Relaxed structures: HfS2 on PtTeS

In the stack, the two sheets are strained by up to about 3% to share a cell.

The stack (Hf13Pt12S38Te12), relaxed in r2SCAN+rVV10:
75
Lattice="13.0473 0 0 -6.5236 11.2993 0 0 0 22.7789" pbc="T T F"
Te 4.349 -0.001 7.007
Te 10.873 -0.001 7.007
Te 1.087 1.884 7.007
Te 7.612 1.883 7.006
Te -2.173 3.768 7.006
Te 4.347 3.766 7.006
Te 1.086 5.65 7.004
Te 7.61 5.651 7.007
Te -2.173 7.534 7.005
Te 4.348 7.532 7.006
Te -5.436 9.416 7.008
Te 1.089 9.414 7.005
Pt 0.001 -0.001 8.446
Pt 3.261 1.882 8.445
Pt 9.787 1.883 8.443
Pt 0 3.766 8.445
Pt 6.523 3.766 8.441
Pt 3.261 5.649 8.443
Pt -3.261 5.651 8.442
Pt 0 7.533 8.444
Pt 6.523 7.534 8.445
Pt -3.262 9.416 8.446
Pt 3.263 9.415 8.445
Pt 0.001 11.298 8.442
S 8.705 0.001 9.641
S -1.083 1.888 9.648
S 5.438 1.876 9.637
S 2.173 3.764 9.649
S 8.697 3.772 9.635
S 5.428 5.648 9.642
S -1.088 5.654 9.649
S 8.693 7.534 9.648
S -1.083 9.412 9.649
S 2.175 7.531 9.651
S 5.436 9.418 9.652
S -4.348 11.296 9.652
S 11.348 0.745 12.899
S 1.814 1.62 12.894
S 5.328 2.494 12.91
S 8.841 3.354 12.913
S -0.691 4.222 12.897
S 2.823 5.098 12.898
S 6.338 5.967 12.905
S -3.201 6.832 12.898
S 0.307 7.702 12.895
S 3.823 8.573 12.895
S 7.336 9.441 12.892
S -2.204 10.315 12.897
S 1.307 11.18 12.907
Hf 0.31 0.17 14.337
Hf 3.822 1.039 14.34
Hf 7.336 1.908 14.343
Hf 10.849 2.778 14.34
Hf 1.313 3.646 14.339
Hf 4.826 4.516 14.341
Hf 8.339 5.386 14.341
Hf -1.196 6.254 14.339
Hf 2.318 7.123 14.338
Hf 5.83 7.993 14.338
Hf -3.705 8.862 14.338
Hf -0.192 9.731 14.339
Hf 3.321 10.6 14.34
S 5.828 0.459 15.786
S 9.344 1.328 15.786
S -0.192 2.197 15.785
S 3.32 3.068 15.785
S 6.834 3.938 15.786
S -2.699 4.806 15.785
S 0.812 5.675 15.783
S 4.325 6.545 15.784
S 7.84 7.414 15.785
S -1.697 8.283 15.784
S 1.814 9.149 15.784
S 5.328 10.019 15.785
S -4.208 10.891 15.785
